Relaxed structures from a DFT study of an O vacancy near the interface of amorphous HfO2 on amorphous SiO2

They can include metastable forms and reference structures, such as a clean host or a free molecule. Learned potentials proposed many of the starting structures, and made any amorphous part.

A reaction's end (H2Hf40O149Si35, charge +2), relaxed in r2SCAN:
226
Lattice="11 0 0 0 11 0 0 0 24.3671" pbc="T T T"
O 7.035 3.681 0.091
Hf 8.037 7.339 0.131
Si 7.989 2.362 0.175
Hf 3.306 10.734 0.227
O 1.192 3.247 0.584
O 0.816 8.682 0.57
O 7.027 1.245 0.932
Hf 4.34 7.577 0.881
O 9.303 2.778 1.09
Hf 10.605 4.6 1.125
O 6.247 8.01 1.208
O 1.617 0.233 1.298
Hf 10.803 10.332 1.342
O 9.06 8.702 1.385
Hf 7.248 10.067 1.427
O 8.722 5.834 1.521
O 3.975 0.868 1.894
O 3.431 9.253 1.879
O 9.008 0.107 1.998
Hf 2.216 2.066 2.071
O 0.672 5.825 2.281
O 4.172 3.369 2.525
O 3.463 6.683 2.477
Hf 5.647 1.945 2.685
O 5.841 10.763 2.915
O 0.152 1.383 2.985
O 7.37 3 3.003
O 0.199 9.096 3.007
Hf 9.23 1.862 3.074
O 9.819 4.082 3.241
Hf 7.919 4.952 3.212
Hf 1.647 7.599 3.197
O 7.518 9.052 3.245
O 1.53 3.417 3.435
Hf 9.344 8.246 3.384
Hf 3.713 10.431 3.499
Hf 4.028 5.072 3.665
O 6.002 5.483 3.665
O 2.523 0.961 3.953
Hf 0.4 4.928 4.314
O 8.125 0.547 4.367
O 8.364 6.633 4.369
O 10.916 7.051 4.38
O 2.765 8.722 4.471
O 5.333 1.684 4.622
O 2.195 5.947 4.587
Hf 6.684 10.017 4.742
Hf 1.099 1.914 5.012
O 9.949 2.234 5.21
O 4.713 10.15 5.205
O 3.898 3.888 5.343
O 9.236 9.093 5.304
O 7.639 4.388 5.523
O 6.18 8.158 5.483
O 4.49 6.292 5.572
Hf 6.552 6.183 5.718
O 1.276 3.821 5.834
O 0.255 0.107 5.861
Hf 9.199 0.281 5.987
O 10.165 5.207 6.033
Hf 4.136 8.349 6.102
Hf 9.843 7.2 6.161
Hf 4.453 2.195 6.325
H 7.397 10.506 6.535
O 2.443 1.626 6.637
Hf 9.063 3.536 6.636
Hf 2.739 5.153 6.563
O 8.257 1.678 7.127
O 8.069 6.823 7.072
O 0.418 8.002 7.127
O 3.115 7.042 7.404
O 2.741 9.787 7.369
Hf 0.814 9.996 7.421
O 5.017 0.557 7.517
O 5.873 2.971 7.617
O 5.076 8.772 7.888
H 8.921 9.432 7.941
O 9.511 10.191 7.858
O 10.934 3.069 8.001
O 3.384 3.708 7.963
O 1.248 5.484 8.037
O 5.831 5.819 8.069
Hf 6.702 1.201 8.432
Hf 1.799 2.29 8.476
O 8.732 4.233 8.536
O 0.63 0.558 8.701
Hf 1.7 7.367 8.81
Hf 4.062 10.342 8.939
Hf 7.799 6.088 8.962
Hf 5.061 4.107 9.239
Hf 10.804 4.644 9.248
O 9.798 6.513 9.252
Hf 4.926 7.402 9.344
O 3.267 1.248 9.457
O 0.46 8.971 9.487
O 3.202 8.505 9.644
O 6.149 10.514 9.609
O 8.468 1.337 9.726
O 6.973 7.695 9.765
Hf 10.013 0.017 9.901
O 3.768 5.83 9.893
O 5.97 2.293 10.054
O 1.351 3.532 10.271
O 6.81 4.758 10.251
O 1.07 6.293 10.518
O 9.069 9.341 10.625
Hf 7.953 3.11 10.697
Hf 10.426 7.741 10.875
O 3.961 3.662 10.989
O 9.839 3.785 10.961
Hf 7.061 9.389 11.059
O 3.909 10.59 11.223
O 5.138 8.343 11.271
O 10.809 0.899 11.362
Hf 4.114 1.681 11.395
Hf 2.588 5.1 11.48
O 8.988 6.707 11.863
Hf 0.269 2.693 11.973
O 7.415 10.984 12.136
Si 4.193 9.319 12.191
O 2.342 1.916 12.351
O 7.774 2.549 12.522
O 0.349 7.993 12.556
O 5.393 1.552 12.85
O 1.086 4.395 12.981
O 3.519 5.947 12.982
O 7.287 8.247 12.984
O 2.944 8.728 13.01
Si 6.97 1.232 13.062
Si 8.42 7.082 13.313
O 5.27 9.768 13.353
O 0.345 2.003 13.846
Si 1.856 1.468 13.885
O 1.974 10.894 13.979
O 7.738 5.867 14.116
Si 0.077 7.674 14.116
O 9.7 4.206 14.234
Si 6.184 8.702 14.164
O 9.472 7.825 14.3
Si 0.287 4.625 14.45
Si 4.347 6.066 14.369
O 5.379 7.341 14.401
Si 2.324 9.393 14.377
O 7.368 0.938 14.592
O 5.089 4.634 14.581
O 0.479 6.209 14.615
O 2.844 2.2 14.898
O 0.986 8.707 14.941
Si 8.434 4.78 15.118
O 7.059 9.416 15.312
O 3.43 9.356 15.544
O 7.25 3.829 15.713
O 3.483 6.317 15.73
O 0.748 3.959 15.837
Si 7.672 10.891 15.769
Si 5.632 3.933 15.953
O 9.235 10.976 16.215
O 4.984 2.474 16.269
Si 3.431 2.034 16.401
O 9.162 5.476 16.375
O 0.334 1.492 16.847
O 3.106 0.548 16.912
Si 3.382 9.975 17.042
O 6.882 0.3 17.104
Si 0.928 3.001 17.133
O 5.092 4.852 17.192
Si 4.206 6.224 17.193
Si 10.03 0.708 17.442
O 2.534 2.971 17.373
O 5.307 7.382 17.453
O 4.8 9.866 17.713
Si 8.953 5.754 17.95
O 2.385 9.1 17.959
O 9.172 1.856 18.23
O 7.627 6.585 18.156
Si 6.189 10.394 18.227
O 3.083 6.491 18.328
O 0.188 3.519 18.483
O 10.216 6.589 18.486
Si 6.449 7.536 18.592
O 7.022 9.053 18.592
O 10.381 10.612 18.59
O 8.733 4.381 18.762
Si 2.604 7.893 19.032
Si 9.709 3.146 19.064
O 5.962 0.288 19.53
O 1.222 7.636 19.763
Si 10.679 7.254 19.873
O 5.92 7.095 20.066
Si 9.892 10.222 20.091
O 3.665 8.372 20.178
O 9.863 8.614 20.222
O 8.425 10.803 20.429
Si 7.02 0.54 20.702
O 9.685 2.897 20.68
O 7.202 2.127 20.823
O 10.473 6.173 21.077
Si 4.731 7.539 21.073
O 10.913 10.888 21.17
Si 8.373 2.877 21.634
O 3.941 6.269 21.699
O 7.828 4.343 22.035
O 6.348 10.985 22.056
O 5.407 8.487 22.235
Si 0.42 0.317 22.629
O 0.985 1.853 22.615
Si 10.66 6.562 22.637
O 1.034 7.483 22.623
O 5.2 4.205 22.672
O 2.59 4.095 22.788
Si 3.874 5.127 22.862
O 8.563 2.055 23.046
Si 6.131 9.72 22.994
O 1.724 10.269 22.973
O 9.42 7.429 23.144
Si 6.682 4.618 23.156
Si 1.966 2.789 23.52
Si 1.596 8.654 23.541
O 6.751 6.148 23.592
O 10.766 5.313 23.686
O 10.435 0.004 23.849
O 3.194 8.605 23.846
O 7.506 9.325 23.776
O 3.082 1.781 24.146
O 3.919 5.902 24.277
O 5.271 10.247 24.298

A reaction's end (H2Hf40O149Si35, charge +2), relaxed in r2SCAN:
226
Lattice="11 0 0 0 11 0 0 0 24.3671" pbc="T T T"
O 7.05 3.661 0.096
Hf 8.035 7.325 0.144
Si 8.019 2.351 0.179
Hf 3.335 10.738 0.226
O 1.203 3.264 0.592
O 0.869 8.714 0.69
O 7.058 1.225 0.913
Hf 4.338 7.574 0.874
O 9.316 2.761 1.121
Hf 10.605 4.583 1.156
O 6.244 8.012 1.174
O 1.68 0.25 1.336
O 9.062 8.695 1.393
Hf 7.259 10.062 1.394
Hf 10.842 10.412 1.465
O 8.719 5.84 1.56
O 4.031 0.879 1.875
O 3.509 9.284 1.868
O 8.976 0.084 2.091
Hf 2.283 2.103 2.054
O 0.643 5.838 2.312
O 4.154 3.38 2.509
O 3.442 6.7 2.472
Hf 5.654 1.957 2.681
O 5.888 10.765 2.918
O 0.117 1.301 2.967
O 7.38 2.985 3.011
Hf 9.213 1.844 3.126
O 0.164 9.106 3.079
Hf 7.915 4.945 3.241
Hf 1.622 7.601 3.207
O 7.471 8.972 3.201
O 9.812 4.066 3.276
O 1.489 3.405 3.421
Hf 9.325 8.215 3.379
Hf 3.748 10.448 3.493
Hf 4.019 5.092 3.661
O 5.994 5.472 3.662
O 2.561 0.997 3.917
Hf 0.379 4.935 4.353
O 8.354 6.619 4.398
O 10.885 7.058 4.42
O 2.779 8.743 4.445
O 8.092 0.512 4.493
O 5.309 1.71 4.598
O 2.178 5.961 4.582
Hf 6.74 9.965 4.683
Hf 1.162 1.935 5.004
O 9.997 2.208 5.232
O 4.773 10.139 5.178
O 3.901 3.896 5.324
O 9.128 9.126 5.306
O 7.628 4.357 5.517
O 6.175 8.124 5.47
O 4.471 6.293 5.558
Hf 6.537 6.162 5.741
O 0.392 0.087 5.784
O 1.289 3.839 5.835
Hf 9.388 0.24 6.01
O 10.134 5.198 6.075
Hf 4.127 8.363 6.088
Hf 9.827 7.202 6.216
Hf 4.492 2.224 6.335
O 2.5 1.66 6.622
Hf 9.025 3.486 6.648
Hf 2.764 5.163 6.568
H 7.397 9.96 7.023
O 8.193 1.583 7.054
O 8.041 6.798 7.076
O 0.464 7.984 7.104
H 6.711 9.656 7.21
O 2.806 9.786 7.312
O 3.175 7.04 7.439
Hf 0.843 9.992 7.415
O 5.095 0.554 7.463
O 5.896 3.002 7.652
O 9.717 10.348 7.775
O 5.129 8.803 7.86
O 10.94 3.014 7.997
O 3.421 3.74 7.954
O 1.265 5.479 8.02
O 5.83 5.823 8.075
Hf 6.705 1.249 8.481
Hf 1.837 2.282 8.491
O 8.725 4.207 8.528
O 0.857 0.512 8.752
Hf 1.716 7.356 8.813
Hf 4.068 10.373 8.907
Hf 7.805 6.095 8.979
Hf 10.816 4.624 9.215
O 9.812 6.501 9.205
Hf 5.062 4.131 9.271
Hf 4.923 7.422 9.327
O 3.404 1.316 9.426
O 0.476 8.944 9.471
O 3.215 8.546 9.611
O 6.135 10.544 9.614
O 8.473 1.352 9.7
O 6.966 7.705 9.749
Hf 10.016 10.979 9.761
O 3.773 5.856 9.914
O 5.994 2.332 10.101
O 1.373 3.53 10.241
O 6.831 4.773 10.265
O 1.069 6.281 10.5
O 9.085 9.358 10.61
Hf 7.983 3.121 10.704
Hf 10.42 7.741 10.843
O 9.867 3.806 10.943
O 3.965 3.683 11.015
Hf 7.076 9.401 11.038
O 10.815 0.923 11.225
O 3.898 10.615 11.221
O 5.138 8.37 11.253
Hf 4.154 1.694 11.406
Hf 2.577 5.106 11.496
O 8.957 6.712 11.812
Hf 0.281 2.658 11.93
O 7.406 10.982 12.132
Si 4.193 9.339 12.179
O 2.356 1.911 12.332
O 7.823 2.541 12.524
O 0.353 7.954 12.522
O 5.425 1.573 12.871
O 1.085 4.383 12.968
O 3.505 5.958 12.994
O 7.278 8.251 12.96
O 2.945 8.729 12.991
Si 7.001 1.236 13.067
Si 8.408 7.078 13.274
O 5.259 9.776 13.357
O 0.34 1.968 13.803
Si 1.861 1.464 13.862
O 2.003 10.894 13.977
O 7.735 5.863 14.086
Si 0.077 7.658 14.084
Si 6.183 8.706 14.149
O 9.695 4.209 14.233
O 9.47 7.811 14.255
Si 0.285 4.617 14.433
Si 4.346 6.074 14.373
O 5.383 7.344 14.395
Si 2.326 9.385 14.361
O 7.422 0.93 14.589
O 5.087 4.641 14.578
O 0.483 6.201 14.607
O 2.832 2.213 14.881
O 0.973 8.708 14.902
Si 8.431 4.794 15.108
O 7.069 9.407 15.297
O 3.416 9.326 15.545
O 7.25 3.84 15.707
O 3.49 6.323 15.738
O 0.741 3.94 15.819
Si 7.685 10.876 15.769
Si 5.632 3.936 15.947
O 4.98 2.476 16.251
O 9.238 10.934 16.257
Si 3.428 2.033 16.379
O 9.149 5.509 16.365
O 0.329 1.479 16.845
O 3.108 0.541 16.878
Si 3.373 9.968 17.033
O 6.862 0.298 17.079
Si 0.924 2.99 17.119
O 5.095 4.848 17.194
Si 4.219 6.227 17.197
O 2.53 2.96 17.361
Si 10.039 0.691 17.464
O 5.331 7.375 17.451
O 4.787 9.861 17.716
Si 8.966 5.76 17.948
O 2.378 9.105 17.967
O 9.169 1.843 18.235
O 7.663 6.615 18.19
Si 6.177 10.403 18.215
O 3.099 6.502 18.335
O 0.184 3.513 18.467
O 10.244 6.562 18.504
Si 6.461 7.546 18.6
O 7.013 9.07 18.597
O 10.418 10.627 18.635
O 8.729 4.374 18.734
Si 2.612 7.9 19.039
Si 9.707 3.144 19.051
O 5.963 0.319 19.506
O 1.238 7.635 19.786
Si 10.696 7.243 19.889
O 5.927 7.098 20.069
Si 9.895 10.213 20.119
O 3.675 8.378 20.184
O 9.871 8.602 20.225
O 8.419 10.791 20.413
Si 7.02 0.539 20.685
O 9.688 2.91 20.671
O 7.213 2.121 20.838
O 10.505 6.17 21.103
Si 4.735 7.533 21.075
O 10.867 10.866 21.253
Si 8.386 2.879 21.636
O 3.947 6.258 21.693
O 7.826 4.339 22.04
O 6.342 10.964 22.027
O 5.408 8.467 22.25
O 0.968 1.848 22.647
Si 0.392 0.315 22.699
O 5.197 4.192 22.688
Si 10.65 6.559 22.666
O 1.008 7.498 22.709
O 2.582 4.094 22.776
Si 3.872 5.121 22.859
O 8.605 2.065 23.05
Si 6.143 9.71 22.981
O 1.7 10.272 23.033
O 9.395 7.42 23.138
Si 6.683 4.601 23.167
Si 1.961 2.796 23.523
O 6.748 6.127 23.615
Si 1.583 8.666 23.622
O 10.741 5.311 23.721
O 7.522 9.32 23.759
O 3.195 8.612 23.856
O 10.438 0.025 23.953
O 3.087 1.802 24.157
O 3.904 5.897 24.274
O 5.296 10.261 24.281

A reaction's end (H2Hf40O149Si35, charge +2), relaxed in r2SCAN:
226
Lattice="11 0 0 0 11 0 0 0 24.3671" pbc="T T T"
Si 8.049 2.414 0.206
O 7.182 3.798 0.16
Hf 8.006 7.449 0.151
Hf 3.354 10.706 0.213
O 1.355 3.22 0.467
O 7.008 1.336 0.904
Hf 4.387 7.547 0.865
O 1.017 8.657 0.888
O 9.384 2.763 1.123
Hf 10.843 4.38 1.188
O 6.252 8.134 1.21
O 9.063 8.861 1.304
O 1.711 0.301 1.381
Hf 7.258 10.152 1.397
Hf 10.814 10.479 1.582
O 4.081 0.908 1.835
O 3.606 9.308 1.818
O 8.591 6.332 1.905
O 8.932 0.222 1.988
Hf 2.439 2.167 1.979
O 0.682 5.851 2.241
O 3.442 6.735 2.442
O 4.161 3.415 2.523
Hf 5.676 1.977 2.698
O 5.871 10.812 2.888
O 7.361 3.052 3.013
O 0.008 1.088 3.125
Hf 1.535 7.644 3.087
O 10.995 9.079 3.102
Hf 9.181 1.879 3.155
O 1.28 3.369 3.156
O 9.781 4.138 3.196
Hf 9.213 8.01 3.173
O 7.579 9.117 3.279
Hf 7.887 5.002 3.35
Hf 3.677 10.464 3.44
Hf 4.045 5.181 3.672
O 5.99 5.582 3.663
O 2.589 1.113 3.87
Hf 0.41 4.91 4.274
O 10.855 7.005 4.346
O 2.686 8.783 4.349
O 8.105 0.579 4.412
O 2.18 5.946 4.536
O 8.309 6.661 4.547
O 5.369 1.683 4.63
Hf 6.633 10.125 4.71
Hf 1.079 1.845 4.953
O 4.651 10.168 5.137
O 9.935 2.274 5.226
O 3.953 3.934 5.308
O 7.6 4.418 5.522
O 4.462 6.378 5.526
O 6.202 8.24 5.517
O 9.158 9.028 5.47
O 1.337 3.773 5.679
O 0.27 0.102 5.798
Hf 6.532 6.261 5.811
H 8.326 8.831 5.948
O 10.194 5.125 6.011
Hf 9.212 0.329 6.081
Hf 4.074 8.411 6.093
Hf 9.906 7.08 6.19
Hf 4.443 2.218 6.322
Hf 2.747 5.156 6.534
H 7.404 10.489 6.525
O 2.447 1.622 6.596
Hf 9.015 3.537 6.649
O 8.187 1.719 7.112
O 8.105 6.829 7.113
O 0.466 7.977 7.078
O 2.735 9.761 7.308
O 3.135 7.022 7.407
Hf 0.753 10 7.396
O 5.018 0.539 7.455
O 5.853 2.967 7.632
O 9.675 10.38 7.816
O 3.389 3.721 7.913
O 5.055 8.778 7.856
O 10.951 3.029 7.965
O 1.227 5.47 7.961
O 5.854 5.833 8.025
Hf 6.667 1.184 8.441
Hf 1.812 2.244 8.468
O 8.746 4.227 8.538
O 0.834 0.492 8.766
Hf 1.686 7.353 8.78
Hf 4.016 10.347 8.899
Hf 7.816 6.099 9
Hf 5.056 4.099 9.243
Hf 10.826 4.609 9.229
O 9.826 6.486 9.225
Hf 4.903 7.408 9.319
O 3.378 1.298 9.425
O 0.438 8.926 9.464
O 3.178 8.508 9.616
O 6.089 10.508 9.601
O 8.441 1.306 9.693
O 6.941 7.688 9.759
Hf 9.989 10.941 9.787
O 3.784 5.816 9.881
O 5.977 2.289 10.064
O 1.371 3.506 10.237
O 6.813 4.739 10.226
O 1.078 6.249 10.47
O 9.066 9.316 10.637
Hf 7.976 3.083 10.664
O 9.86 3.767 10.933
Hf 10.421 7.72 10.852
O 3.965 3.656 10.993
Hf 7.047 9.386 11.031
O 10.797 0.903 11.24
O 3.863 10.589 11.223
O 5.112 8.346 11.252
Hf 4.147 1.668 11.391
Hf 2.579 5.079 11.474
O 8.965 6.672 11.818
Hf 0.279 2.634 11.931
O 7.404 10.976 12.101
Si 4.179 9.321 12.183
O 2.359 1.897 12.337
O 7.806 2.537 12.494
O 0.388 7.913 12.518
O 5.42 1.551 12.859
O 7.282 8.23 12.943
Si 7 1.225 13.041
O 1.073 4.372 12.961
O 3.501 5.936 12.975
O 2.958 8.713 13.035
Si 8.418 7.066 13.275
O 5.271 9.766 13.338
O 0.344 1.947 13.807
Si 1.869 1.456 13.87
O 2.034 10.889 14.01
O 7.739 5.877 14.119
Si 0.096 7.643 14.082
Si 6.188 8.687 14.128
O 9.684 4.205 14.237
O 9.488 7.815 14.236
Si 0.278 4.603 14.428
Si 4.336 6.066 14.356
O 5.373 7.334 14.37
Si 2.344 9.378 14.401
O 7.458 0.912 14.551
O 5.08 4.639 14.579
O 0.482 6.186 14.62
O 2.829 2.221 14.89
O 0.981 8.697 14.909
Si 8.432 4.793 15.127
O 7.078 9.384 15.275
O 3.421 9.32 15.601
O 7.243 3.847 15.723
O 3.482 6.332 15.721
Si 7.658 10.865 15.748
O 0.726 3.913 15.81
Si 5.624 3.952 15.957
O 4.962 2.502 16.279
O 9.18 10.919 16.323
Si 3.413 2.044 16.392
O 9.164 5.486 16.391
O 3.107 0.547 16.887
O 0.291 1.463 16.872
O 6.732 0.302 16.981
Si 0.894 2.978 17.12
Si 3.347 9.976 17.086
O 5.095 4.883 17.194
Si 4.22 6.263 17.178
O 2.497 2.952 17.375
O 5.339 7.414 17.403
Si 10.011 0.672 17.51
O 4.715 9.873 17.867
Si 8.951 5.747 17.969
O 2.32 9.12 17.999
O 7.668 6.644 18.167
Si 6.151 10.44 18.196
O 9.147 1.82 18.296
O 3.109 6.54 18.324
O 0.145 3.523 18.455
O 7.027 9.117 18.536
O 10.233 6.51 18.573
Si 6.469 7.592 18.552
O 10.414 10.604 18.672
O 8.68 4.361 18.751
Si 9.684 3.148 19.07
Si 2.588 7.91 19.059
O 6.04 0.408 19.457
O 1.231 7.603 19.826
Si 10.692 7.203 19.948
O 5.93 7.163 20.025
O 3.643 8.382 20.212
Si 9.898 10.175 20.155
O 9.851 8.561 20.26
O 8.441 10.795 20.46
Si 7.058 0.589 20.671
O 9.716 2.954 20.697
O 7.255 2.17 20.848
Si 4.75 7.558 21.058
O 10.54 6.137 21.178
O 10.886 10.779 21.301
Si 8.412 2.933 21.661
O 4.027 6.245 21.681
O 6.32 0.01 21.977
O 7.871 4.404 22.067
O 5.423 8.501 22.225
O 1.048 1.757 22.596
Si 0.416 0.244 22.738
O 2.674 4.039 22.668
O 5.277 4.191 22.732
Si 3.934 5.104 22.84
Si 10.655 6.478 22.754
O 1.016 7.402 22.88
Si 6.141 9.763 22.939
O 8.608 2.111 23.072
O 1.691 10.176 23.118
Si 6.742 4.67 23.207
O 9.414 7.363 23.2
Si 2.083 2.719 23.393
O 6.725 6.199 23.663
O 7.518 9.377 23.719
O 10.698 5.212 23.798
Si 1.617 8.585 23.752
O 3.241 8.556 23.86
O 10.482 0.023 24.012
O 3.196 1.747 24.06
O 5.302 10.329 24.228
O 3.899 5.859 24.265

A reaction's end (H2Hf40O149Si35, charge +2), relaxed in r2SCAN:
226
Lattice="11 0 0 0 11 0 0 0 24.3671" pbc="T T T"
O 7.216 3.791 0.141
Hf 8.024 7.446 0.11
Si 8.087 2.409 0.197
Hf 3.349 10.713 0.25
O 1.369 3.255 0.523
O 0.982 8.738 0.799
O 7.053 1.318 0.88
Hf 4.356 7.565 0.888
O 9.405 2.755 1.14
O 6.232 8.099 1.123
Hf 10.841 4.424 1.207
O 1.697 0.348 1.341
O 9.104 8.857 1.262
Hf 7.272 10.148 1.347
Hf 10.838 10.475 1.549
O 4.106 0.884 1.871
O 8.632 6.298 1.862
O 3.584 9.323 1.88
O 8.934 0.179 2.047
Hf 2.445 2.159 2.022
O 0.67 5.873 2.288
O 4.175 3.405 2.506
O 3.436 6.725 2.482
Hf 5.697 1.963 2.698
O 5.962 10.777 2.917
O 7.382 3.028 3.015
O 0.023 1.113 3.122
Hf 9.277 7.983 3.118
O 7.53 8.936 3.117
O 0.062 9.064 3.068
Hf 9.182 1.858 3.169
O 9.794 4.129 3.222
Hf 1.588 7.637 3.192
O 1.343 3.379 3.256
Hf 7.89 4.996 3.326
Hf 3.817 10.48 3.51
Hf 4.02 5.137 3.679
O 5.974 5.506 3.681
O 2.592 1.048 3.882
Hf 0.353 4.949 4.356
O 10.846 7.045 4.379
O 2.774 8.788 4.425
O 8.066 0.532 4.49
O 8.309 6.639 4.51
O 5.261 1.704 4.586
O 2.152 5.967 4.574
Hf 6.849 9.86 4.66
Hf 1.123 1.888 4.946
O 9.97 2.239 5.229
O 4.859 10.103 5.161
O 3.881 3.896 5.306
O 8.992 9.151 5.359
O 7.616 4.353 5.509
O 6.172 8.075 5.493
O 4.437 6.289 5.563
O 0.371 0.089 5.795
O 1.286 3.808 5.751
Hf 6.511 6.137 5.837
Hf 9.364 0.233 6.006
O 10.114 5.21 6.058
Hf 9.745 7.271 6.142
Hf 4.117 8.369 6.078
Hf 4.455 2.219 6.329
O 2.468 1.647 6.603
Hf 2.739 5.157 6.555
Hf 9.037 3.498 6.656
O 8.183 1.588 7.051
O 8.044 6.781 7.126
O 0.412 7.99 7.077
H 7.393 9.957 7.084
H 6.688 9.693 7.244
O 2.786 9.779 7.3
O 3.142 7.035 7.423
Hf 0.819 9.986 7.418
O 5.059 0.549 7.46
O 5.875 2.992 7.637
O 9.701 10.357 7.78
O 3.401 3.728 7.934
O 5.099 8.787 7.859
O 10.931 3.022 7.972
O 1.242 5.466 8.003
O 5.824 5.812 8.055
Hf 6.685 1.234 8.458
Hf 1.818 2.262 8.474
O 8.717 4.197 8.544
O 0.837 0.505 8.76
Hf 1.678 7.348 8.783
Hf 4.044 10.36 8.904
Hf 7.81 6.089 9.016
Hf 10.809 4.613 9.225
Hf 5.049 4.113 9.263
O 9.804 6.477 9.266
Hf 4.898 7.41 9.329
O 3.384 1.304 9.422
O 0.453 8.936 9.465
O 3.186 8.524 9.603
O 6.105 10.532 9.612
O 8.453 1.332 9.69
O 6.94 7.694 9.757
Hf 9.992 10.958 9.765
O 3.778 5.827 9.902
O 5.98 2.315 10.084
O 1.362 3.512 10.233
O 6.809 4.756 10.262
O 1.076 6.275 10.491
O 9.067 9.332 10.614
Hf 7.975 3.104 10.684
O 9.861 3.778 10.942
Hf 10.424 7.734 10.864
O 3.952 3.662 11.008
Hf 7.055 9.392 11.036
O 10.796 0.9 11.23
O 3.869 10.597 11.223
O 5.115 8.355 11.253
Hf 4.147 1.676 11.398
Hf 2.568 5.089 11.485
O 8.976 6.696 11.848
Hf 0.277 2.631 11.928
O 7.41 10.982 12.107
Si 4.181 9.33 12.184
O 2.352 1.89 12.334
O 7.812 2.54 12.509
O 0.374 7.958 12.534
O 5.423 1.556 12.862
Si 7.002 1.228 13.048
O 1.071 4.37 12.957
O 3.495 5.942 12.983
O 7.284 8.245 12.956
O 2.959 8.717 13.03
Si 8.422 7.087 13.301
O 5.27 9.775 13.34
O 0.338 1.945 13.802
Si 1.863 1.451 13.868
O 2.018 10.883 14.008
O 7.745 5.893 14.139
Si 0.093 7.659 14.096
Si 6.182 8.697 14.137
O 9.682 4.208 14.234
O 9.488 7.836 14.267
Si 0.275 4.608 14.421
Si 4.337 6.07 14.359
O 5.37 7.341 14.37
Si 2.348 9.377 14.401
O 7.453 0.914 14.56
O 5.086 4.644 14.576
O 0.477 6.191 14.603
O 2.83 2.212 14.882
O 0.997 8.69 14.931
Si 8.438 4.796 15.133
O 7.069 9.39 15.288
O 3.438 9.328 15.59
O 7.247 3.848 15.722
O 3.483 6.33 15.724
O 0.735 3.917 15.798
Si 7.665 10.867 15.755
Si 5.628 3.951 15.952
O 4.967 2.499 16.264
O 9.193 10.918 16.312
Si 3.42 2.041 16.384
O 9.179 5.474 16.398
O 3.113 0.547 16.886
O 0.303 1.465 16.862
O 6.758 0.309 17
Si 0.903 2.981 17.108
Si 3.36 9.976 17.078
O 5.098 4.877 17.191
Si 4.221 6.255 17.18
O 2.507 2.956 17.363
O 5.334 7.41 17.41
Si 10.021 0.675 17.5
O 4.731 9.875 17.852
Si 8.956 5.748 17.974
O 2.337 9.112 17.986
O 7.66 6.631 18.152
Si 6.164 10.436 18.201
O 9.156 1.828 18.276
O 3.108 6.526 18.325
O 0.156 3.531 18.44
O 7.034 9.109 18.535
O 10.225 6.532 18.575
Si 6.471 7.586 18.553
O 10.416 10.611 18.669
O 8.694 4.365 18.764
Si 9.699 3.148 19.06
Si 2.598 7.903 19.05
O 6.038 0.395 19.467
O 1.24 7.605 19.815
O 5.941 7.158 20.029
Si 10.702 7.213 19.95
O 3.654 8.375 20.202
Si 9.909 10.192 20.159
O 9.882 8.579 20.279
O 8.438 10.78 20.461
Si 7.06 0.581 20.677
O 9.746 2.931 20.682
O 7.278 2.158 20.843
Si 4.758 7.557 21.057
O 10.556 6.138 21.173
O 10.89 10.839 21.288
Si 8.446 2.914 21.648
O 4.039 6.247 21.69
O 6.314 0.025 21.987
O 7.899 4.383 22.039
O 5.415 8.514 22.217
O 1.062 1.802 22.63
Si 0.431 0.286 22.729
O 2.691 4.06 22.712
O 5.297 4.19 22.731
Si 10.688 6.5 22.745
O 1.056 7.42 22.835
Si 3.961 5.112 22.855
Si 6.13 9.77 22.94
O 8.654 2.107 23.065
O 1.717 10.221 23.066
Si 6.776 4.654 23.18
O 9.45 7.396 23.178
Si 2.099 2.745 23.447
O 6.789 6.188 23.597
Si 1.619 8.633 23.695
O 7.524 9.38 23.692
O 10.728 5.25 23.811
O 3.242 8.593 23.875
O 10.486 0.046 23.995
O 3.215 1.773 24.109
O 5.31 10.336 24.245
O 3.943 5.877 24.277
